Relaxed surfaces of HfGeO4 (I41/a)

Miller indices refer to the conventional cell with roughly a = 4.9 Å, c = 10.5 Å. A slab's termination, or an adsorbate's site, needn't be the most stable one. Unless it was free, the lattice is the bulk crystal's, which may come from another functional.

A (001) slab with CO added as an adsorbate (CGe8Hf8O33), relaxed in r2SCAN with the first 32 atoms held:
50
Lattice="4.8542 4.8542 0 -4.8542 4.8542 0 0 0 24.6102" pbc="T T F"
O 1.05 2.454 6.222
O -1.05 4.827 6.222
O 3.804 4.827 6.222
O 1.05 7.308 6.222
Ge 0 1.214 6.935
Ge 0 6.068 6.935
Hf -2.427 3.641 7.188
Hf 2.427 3.641 7.188
O -1.239 2.101 7.886
O -3.615 5.18 7.886
O 1.239 5.18 7.886
O -1.239 6.955 7.886
O 1.334 2.799 8.923
O -1.334 4.483 8.923
O 3.521 4.483 8.923
O 1.334 7.653 8.923
Ge 0 3.641 9.725
Hf -2.427 6.068 9.738
Hf 2.427 6.068 9.738
Ge 0 8.495 9.725
O -0.839 2.328 10.574
O -4.016 4.953 10.574
O 0.839 4.953 10.574
O -0.839 7.182 10.574
O 1.589 2.328 11.537
O -1.589 4.953 11.537
O 3.266 4.953 11.537
O 1.589 7.182 11.537
Hf 0 1.214 12.372
Ge -2.427 3.641 12.385
Ge 2.427 3.641 12.385
Hf 0 6.068 12.372
O -1.097 2.793 13.191
O -3.76 4.486 13.193
O 1.102 4.484 13.191
O -1.102 7.654 13.202
O 1.187 2.088 14.223
O -1.155 5.171 14.181
O 3.663 5.193 14.204
O 1.173 6.971 14.246
Hf 0.015 3.635 14.914
Hf -0.031 8.522 14.965
Ge -2.405 6.037 15.129
Ge 2.425 6.083 15.155
O -1.354 2.439 15.896
O -3.391 4.79 15.872
O 1.397 4.822 15.888
O -1.38 7.24 15.893
C 4.062 4.546 17.244
O 3.9 4.746 18.337
